Relaxed structures from a DFT study of an adlayer of Cp on Si-terminated C54-TiSi2(111)

They can include metastable forms and reference structures, such as a clean host or a free molecule. Learned potentials proposed many of the starting structures, and made any amorphous part.

A slab (C35H35Si48Ti24), relaxed in rev-vdW-DF2 with the first 30 atoms held:
142
Lattice="11.8869 0 0 -3.2621 11.4608 0 0 0 25" pbc="T T F"
Si 0.07 2.651 6
Si 6.014 2.651 6
Si 2.945 6.471 6
Si 8.889 6.471 6
Si -0.123 10.292 6
Si 5.82 10.292 6
Si 3.042 1.896 6.934
Si 8.986 1.896 6.934
Si -0.026 5.716 6.934
Si 5.917 5.716 6.934
Si 2.849 9.536 6.934
Si 8.792 9.536 6.934
Ti 5.072 0.384 7.256
Ti 11.016 0.384 7.256
Ti 2.004 4.204 7.256
Ti 7.947 4.204 7.256
Ti -1.065 8.024 7.256
Ti 4.879 8.024 7.256
Ti -0.968 3.448 8.19
Ti 4.975 3.448 8.19
Ti 1.907 7.269 8.19
Ti 7.85 7.269 8.19
Ti -1.162 11.089 8.19
Ti 4.782 11.089 8.19
Si 1.062 1.936 8.512
Si 7.005 1.936 8.512
Si 3.937 5.757 8.512
Si 9.88 5.757 8.512
Si 0.868 9.577 8.512
Si 6.812 9.577 8.512
Si 3.97 1.2 9.441
Si 6.86 5.048 9.442
Si -2.163 8.855 9.44
Si 3.783 8.857 9.444
Si 9.935 1.231 9.459
Si 0.932 5.03 9.461
Si 2.937 3.443 9.701
Si 5.779 7.3 9.721
Si 2.734 11.106 9.692
Si 8.69 11.105 9.747
Si 8.864 3.473 9.759
Si -0.149 7.28 9.755
Si 5.705 10.374 10.517
Si -0.03 2.696 10.574
Si 5.918 2.726 10.558
Si 2.841 6.538 10.595
Si 8.848 6.516 10.602
Si -0.248 10.301 10.585
Ti 7.955 1.209 11.149
Ti 4.86 4.998 11.086
Ti 1.823 8.839 11.141
Ti 7.75 8.805 11.147
Ti 2.021 1.152 11.187
Ti -1.007 4.991 11.154
Ti 4.942 0.372 11.847
Ti 1.907 4.175 11.867
Ti 10.924 0.421 11.95
Ti 7.856 4.236 12.038
Si 6.767 6.546 12.029
Ti -1.123 8.024 11.986
Ti 4.693 8.03 12.007
Si 3.973 2.722 12.164
Si 9.929 2.756 12.205
Si -2.248 10.32 12.188
Si 3.735 10.411 12.176
Si 0.969 6.535 12.489
Si 6.034 10.137 12.923
Si 6.257 2.331 12.972
Si 0.358 2.5 13.124
Si 3.366 5.972 13.133
Si 8.82 6.729 13.211
Si -0.092 10.545 13.187
H -0.917 7.68 13.983
H 6.666 4.943 14.159
C 0.003 7.025 14.2
H 5.379 7.451 14.221
H -0.98 4.997 14.288
H 10.265 0.559 14.374
C 7.103 3.979 14.422
H 2.836 8.272 14.458
C 5.035 8.453 14.493
H 7.287 7.528 14.738
C 3.715 8.843 14.718
H 3.516 1.867 14.754
H 9.228 4.47 14.81
C -0.463 5.774 14.845
H -1.578 11.425 14.834
C 6.27 2.868 14.92
C 8.414 3.762 14.897
C 5.893 9.551 14.93
H 10.951 3.046 15.011
H 1.997 3.997 15.009
C -0.513 11.218 15.044
C 11.054 0.869 15.069
C -0.215 2.213 15.055
H 5.212 3.012 15.146
C 3.459 5.718 15.1
C 8.259 7.178 15.122
H -2.489 9.143 15.083
H 1.138 8.72 15.185
H 6.935 9.426 15.228
H 2.706 6.507 15.329
C 0.74 7.717 15.276
C 3.705 10.126 15.329
C 3.535 0.968 15.361
C 2.85 4.436 15.52
C 5.019 10.526 15.518
H 2.806 10.681 15.595
C 7.137 2.07 15.737
C 8.417 2.595 15.701
C 9.068 8.291 15.675
H 5.368 11.44 15.984
C -0.045 5.75 16.144
C 4.577 5.906 16.073
H 5.216 6.779 16.148
C 11.498 0.184 16.173
H 9.282 2.191 16.222
C -0.295 10.338 16.204
H 6.819 1.191 16.285
C 0.593 2.248 16.284
H 7.365 5.44 16.316
C 8.023 6.298 16.3
H -0.734 9.361 16.318
C 0.69 6.964 16.416
H 7.989 10.627 16.463
C 4.183 0.778 16.55
H 1.126 3.117 16.648
C 3.484 3.975 16.638
C 0.477 1.049 16.932
H -0.222 4.952 16.862
C 4.55 4.888 16.978
C 9.306 8.056 16.999
H 4.821 1.496 17.059
C 0.574 10.936 17.07
H 3.231 3.075 17.19
C 8.651 6.828 17.386
H 1.143 7.225 17.373
H -2.016 8.691 17.68
H 5.212 4.789 17.84
H 0.963 0.776 17.869
H 0.945 10.511 18.003
H 8.637 6.415 18.394

A slab (C35H35Si48Ti24), relaxed in rev-vdW-DF2 with the first 30 atoms held:
142
Lattice="11.8869 0 0 -3.2621 11.4608 0 0 0 25" pbc="T T F"
Si 0.07 2.651 6
Si 6.014 2.651 6
Si 2.945 6.471 6
Si 8.889 6.471 6
Si -0.123 10.292 6
Si 5.82 10.292 6
Si 3.042 1.896 6.934
Si 8.986 1.896 6.934
Si -0.026 5.716 6.934
Si 5.917 5.716 6.934
Si 2.849 9.536 6.934
Si 8.792 9.536 6.934
Ti 5.072 0.384 7.256
Ti 11.016 0.384 7.256
Ti 2.004 4.204 7.256
Ti 7.947 4.204 7.256
Ti -1.065 8.024 7.256
Ti 4.879 8.024 7.256
Ti -0.968 3.448 8.19
Ti 4.975 3.448 8.19
Ti 1.907 7.269 8.19
Ti 7.85 7.269 8.19
Ti -1.162 11.089 8.19
Ti 4.782 11.089 8.19
Si 1.062 1.936 8.512
Si 7.005 1.936 8.512
Si 3.937 5.757 8.512
Si 9.88 5.757 8.512
Si 0.868 9.577 8.512
Si 6.812 9.577 8.512
Si 3.971 1.186 9.441
Si 6.858 5.044 9.443
Si -2.16 8.841 9.442
Si 3.792 8.849 9.439
Si 9.934 1.224 9.452
Si 0.942 5.032 9.46
Si 2.936 3.432 9.703
Si 8.86 3.473 9.748
Si -0.149 7.276 9.746
Si 5.787 7.306 9.732
Si 2.737 11.093 9.685
Si 8.697 11.091 9.743
Si 5.683 10.355 10.524
Si -0.038 2.692 10.551
Si 5.911 2.719 10.564
Si 2.854 6.539 10.587
Si -0.258 10.289 10.621
Si 8.851 6.505 10.662
Ti 7.952 1.198 11.131
Ti 4.867 4.994 11.1
Ti 1.841 8.83 11.113
Ti 7.752 8.822 11.133
Ti 2.004 1.162 11.164
Ti -0.986 4.986 11.155
Ti 4.957 0.347 11.831
Ti 10.899 0.426 11.896
Ti 1.909 4.16 11.88
Ti 7.835 4.23 12.024
Ti -1.136 8.007 11.975
Ti 4.696 8.004 12.032
Si 6.809 6.566 12.073
Si 3.984 2.694 12.176
Si 9.89 2.753 12.165
Si 3.745 10.379 12.229
Si -2.257 10.344 12.263
Si 0.978 6.547 12.468
Si 6.064 10.116 12.924
Si 6.289 2.274 12.969
Si 0.285 2.518 13.086
Si 3.344 5.988 13.129
Si -0.16 10.763 13.224
Si 8.739 7.041 13.304
H -0.941 7.595 13.922
H 6.682 4.922 14.059
C 0.108 7.168 14.18
H 10.271 0.577 14.437
C 7.133 3.998 14.43
H 5.732 7.321 14.366
H 2.524 1.11 14.638
H 2.1 3.579 14.641
C 5.314 8.305 14.568
H -0.622 5.079 14.669
H 10.749 3.138 14.778
H 9.238 4.538 14.838
H 1.132 9.111 14.79
C 6.324 2.86 14.902
H 3.141 7.941 14.855
C 3.998 8.595 14.925
C 6.122 9.491 14.87
C 2.959 0.17 15.03
C -0.36 2.382 14.992
C 8.41 3.857 14.989
C -0.174 5.994 15.046
H 5.151 0.73 15.1
H 5.251 2.97 15.09
C 3.257 5.487 15.06
C 0.782 8.123 15.088
H 7.195 9.439 15.087
C 10.915 1.05 15.183
C 2.865 4.071 15.241
H 2.374 6.124 15.269
C 8.688 7.05 15.303
H 9.472 6.272 15.423
C 3.944 9.898 15.484
C 5.222 10.421 15.512
C 4.304 0.306 15.628
H -1.71 8.745 15.608
C 7.169 2.133 15.81
C 8.417 2.729 15.849
H 3.035 10.385 15.816
C 9.266 8.26 15.942
H 5.499 11.406 15.871
H 6.886 5.846 16.049
H -2.156 10.775 15.966
C 4.25 5.712 16.147
C -1.103 10.989 16.079
C 7.534 6.705 16.179
C 0.278 2.675 16.292
C 3.522 3.542 16.315
C 0.266 6.257 16.314
C 0.851 7.579 16.34
C 11.176 0.613 16.448
H 6.856 1.266 16.388
H 4.707 6.668 16.378
H 9.261 2.405 16.452
H 0.797 3.595 16.532
H 3.41 2.531 16.703
C 4.377 4.568 16.878
H 7.592 11.13 16.884
C 1.022 11.226 16.883
C 0.058 1.626 17.137
C 8.557 8.553 17.068
H 0.21 5.583 17.168
C 7.479 7.595 17.209
H 1.294 8.051 17.216
C -0.315 10.746 17.165
H 1.866 11.15 17.57
H 5.005 4.441 17.76
H 8.781 9.352 17.774
H 6.751 7.584 18.021
H -0.622 10.256 18.09
H 0.4 1.556 18.17
